Relaxed surfaces of KPbAs (Pnma)

Miller indices refer to the conventional cell with roughly a = 8.0 Å, b = 4.4 Å, c = 11.4 Å. A slab's termination, or an adsorbate's site, needn't be the most stable one. Unless it was free, the lattice is the bulk crystal's, which may come from another functional.

A (001) slab (4 As, 4 K and 4 Pb atoms), relaxed in r2SCAN+rVV10:
12
Lattice="4.4053 0 0 0 7.8754 0 0 0 24.1935" pbc="T T F"
Pb 1.101 3.767 7.696
K 3.304 6.852 7.852
As 3.304 2.187 8.523
As 1.101 5.688 9.966
Pb 3.304 4.062 10.716
K 1.101 1.07 10.775
K 1.101 5.007 13.419
Pb 3.304 0.124 13.478
As 1.101 1.75 14.227
As 3.304 6.124 15.67
K 3.304 2.915 16.342
Pb 1.101 7.705 16.497

A (101) slab (8 As, 8 K and 8 Pb atoms), relaxed in r2SCAN+rVV10:
24
Lattice="4.4053 0 0 0 13.7601 0 0 0 28.4079" pbc="T T F"
K 1.101 1.654 8.283
As 3.304 11.021 9.201
K 1.101 8.618 9.412
As 3.304 2.949 10.112
Pb 3.304 5.783 10.085
Pb 1.101 12.505 10.168
Pb 1.101 3.323 11.886
As 1.101 6.207 11.862
Pb 3.304 10.221 11.986
K 3.304 0.457 12.513
As 1.101 11.74 12.971
K 3.304 5.209 14.137
K 1.101 8.551 14.271
As 3.304 2.02 15.437
K 1.101 13.304 15.895
Pb 1.101 3.539 16.422
As 3.304 7.553 16.546
Pb 3.304 10.437 16.522
Pb 3.304 1.255 18.24
Pb 1.101 7.977 18.323
As 1.101 10.811 18.296
K 3.304 5.142 18.996
As 1.101 2.739 19.207
K 3.304 12.106 20.125

A (103) slab (16 As, 16 K and 16 Pb atoms), relaxed in r2SCAN+rVV10:
48
Lattice="4.4053 0 0 0 26.1824 0 0 0 28.6111" pbc="T T F"
Pb 3.304 10.22 7.881
As 3.304 21.427 7.943
Pb 1.101 23.188 7.896
K 3.304 4.676 8.456
As 3.304 7.668 9.248
K 1.101 19.445 9.223
As 1.101 11.358 9.313
K 3.304 25.701 9.286
K 1.101 14.476 10.06
Pb 1.101 8.812 10.573
Pb 3.304 22.057 10.741
As 1.101 23.865 10.813
As 3.304 2.339 10.993
Pb 1.101 4.16 11.141
Pb 3.304 17.305 11.234
K 3.304 11.425 11.779
As 3.304 14.714 12.507
K 3.304 6.86 12.577
As 1.101 18.496 12.562
K 1.101 0.366 12.683
K 1.101 21.761 13.529
Pb 3.304 2.977 13.865
As 1.101 4.758 13.933
Pb 1.101 15.891 13.88
As 3.304 9.455 14.678
Pb 1.101 11.237 14.746
Pb 3.304 24.505 14.731
K 3.304 18.634 15.082
K 3.304 13.848 15.928
K 1.101 7.353 16.034
As 3.304 21.899 16.049
As 1.101 25.682 16.104
K 1.101 2.788 16.832
Pb 1.101 23.091 17.377
Pb 3.304 10.053 17.47
As 1.101 11.874 17.618
As 3.304 16.531 17.799
Pb 1.101 18.338 17.87
Pb 3.304 5.401 18.038
K 3.304 25.919 18.551
As 3.304 2.855 19.298
K 1.101 14.694 19.325
As 1.101 6.545 19.363
K 3.304 20.95 19.388
K 1.101 9.538 20.156
Pb 1.101 3.993 20.73
Pb 3.304 17.208 20.715
As 1.101 18.969 20.668

A (210) slab (16 As, 16 K and 16 Pb atoms), relaxed in r2SCAN+rVV10:
48
Lattice="11.2836 0 0 0 11.8173 0 0 0 25.9621" pbc="T T F"
Pb 10.275 0.213 7.332
Pb 6.65 6.122 7.332
As 10.491 2.829 8.136
As 6.434 8.738 8.136
K 7.17 2.437 8.448
K 9.755 8.346 8.448
K 1.639 5.025 8.561
K 4.002 10.933 8.561
As 5.01 4.907 9.082
As 0.632 10.816 9.082
Pb 1.455 1.613 9.484
Pb 4.187 7.522 9.484
Pb 9.834 3.454 10.833
Pb 7.091 9.363 10.833
As 6.302 0.268 10.869
As 10.623 6.176 10.869
K 7.128 5.842 11.41
K 9.797 11.751 11.41
K 4.212 2.76 11.47
K 1.43 8.669 11.47
As 0.787 2.285 12.186
As 4.854 8.193 12.186
Pb 1.509 5.013 12.415
Pb 4.133 10.922 12.415
Pb 7.151 0.896 13.547
Pb 9.774 6.804 13.547
As 6.429 3.624 13.776
As 10.496 9.533 13.776
K 9.853 3.149 14.492
K 7.072 9.057 14.492
K 1.487 0.067 14.552
K 4.155 5.975 14.552
Pb 4.192 2.455 15.129
As 0.66 5.641 15.093
Pb 1.449 8.363 15.129
As 4.981 11.55 15.093
Pb 7.097 4.296 16.478
Pb 9.829 10.205 16.478
As 10.652 1.001 16.88
As 6.274 6.91 16.88
K 7.281 0.884 17.402
K 9.644 6.793 17.402
K 1.528 3.472 17.514
K 4.113 9.38 17.514
As 4.849 3.08 17.826
As 0.792 8.988 17.826
Pb 4.633 5.696 18.63
Pb 1.008 11.604 18.63
